Relaxed crystal structures

Ag3SbO3 (P-31m), relaxed in r2SCAN+rVV10:
{"group": "P-31m", "cell": {"a": 5.231, "c": 8.873}, "sites": [["Ag", "6k", 0.3292, 0, 0.3776], ["Sb", "2c", "1/3", "2/3", 0], ["O", "6k", 0.3761, 0, 0.1248]]}

Ag3SbO3 (C2/m), relaxed in r2SCAN+rVV10:
{"group": "C2/m", "cell": {"a": 5.23, "b": 9.059, "c": 9.048, "beta": 101.17}, "sites": [["Sb", "4g", 0, 0.1668, 0], ["O", "4i", 0.1659, 0, 0.1247], ["O", "8j", 0.7299, 0.1879, 0.1248], ["Ag", "4i", 0.2961, 0, 0.3769], ["Ag", "8j", 0.2906, 0.3353, 0.3779]]}

Ag3SbO3 (P-31m), relaxed in r2SCAN+rVV10:
{"group": "P-31m", "cell": {"a": 5.242, "c": 8.541}, "sites": [["Ag", "6k", 0.6714, 0, 0.3732], ["Sb", "2c", "1/3", "2/3", 0], ["O", "6k", 0.382, 0, 0.1335]]}

Ag3SbO3 (R3c), relaxed in r2SCAN+rVV10:
{"group": "R3c", "cell": {"a": 8.036, "c": 10.944}, "sites": [["Sb", "6a", 0, 0, 0.638], ["O", "18b", 0.2419, 0.116, 0.5495], ["Ag", "18b", 0.2105, 1.0069, 0.357]]}

Ag3SbO3 (P-3), relaxed in r2SCAN+rVV10:
{"group": "P-3", "cell": {"a": 5.247, "c": 34.783}, "sites": [["Ag", "2d", "1/3", "2/3", 0.0116], ["Sb", "2c", 0, 0, 0.0791], ["Sb", "2d", "2/3", "1/3", 0.083], ["O", "6g", 0.9497, 0.6595, 0.0488], ["O", "6g", 0.7178, 0.6739, 0.1134], ["Ag", "2d", "1/3", "2/3", 0.1499], ["Ag", "2c", 0, 0, 0.174], ["Sb", "2d", "1/3", "2/3", 0.2438], ["Sb", "2d", "2/3", "1/3", 0.2419], ["O", "6g", 0.6148, -0.0041, 0.2105], ["O", "6g", 0.3761, 0.0029, 0.2748], ["Ag", "6g", 0.3289, 0.0009, 0.3394], ["Ag", "2c", 0, 0, 0.403], ["Ag", "2d", "1/3", "2/3", 0.4027], ["Ag", "2d", "2/3", "1/3", 0.4029], ["Ag", "6g", 0.6665, -0.0002, 0.4677]]}

Ag3SbO3 (P-62m), relaxed in r2SCAN+rVV10:
{"group": "P-62m", "cell": {"a": 5.244, "c": 17.787}, "sites": [["Ag", "3f", 0.3303, 0, 0], ["O", "6i", 0.3752, 0, 0.1197], ["Sb", "4h", "1/3", "2/3", 0.184], ["O", "6i", 0.6251, 0, 0.2447], ["Ag", "6i", 0.6703, 0, 0.3751], ["Ag", "3g", 0.3338, 0, 0.5]]}

Ag3SbO3 (R-3), relaxed in r2SCAN+rVV10:
{"group": "R-3", "cell": {"a": 5.229, "c": 26.627}, "sites": [["Sb", "6c", 0, 0, 0.3333], ["O", "18f", 0.3758, -0.0001, 0.0416], ["Ag", "18f", 0.3305, 0.0008, 0.1259]]}

Ag3SbO3 (Cmc21), relaxed in r2SCAN+rVV10:
{"group": "Cmc2_1", "cell": {"a": 9.057, "b": 5.229, "c": 17.754}, "sites": [["Sb", "8b", 0.3333, 0.167, 0], ["O", "4a", 0, 0.5427, 0.0623], ["O", "8b", 0.1879, 0.979, 0.0624], ["O", "4a", 0, 0.7912, 0.9376], ["O", "8b", 0.188, 0.3549, 0.9376], ["Ag", "4a", 0, 0.4979, 0.1888], ["Ag", "8b", 0.1646, 0.0021, 0.1888], ["Ag", "4a", 0, 0.8357, 0.8115], ["Ag", "8b", 0.165, 0.331, 0.8111]]}
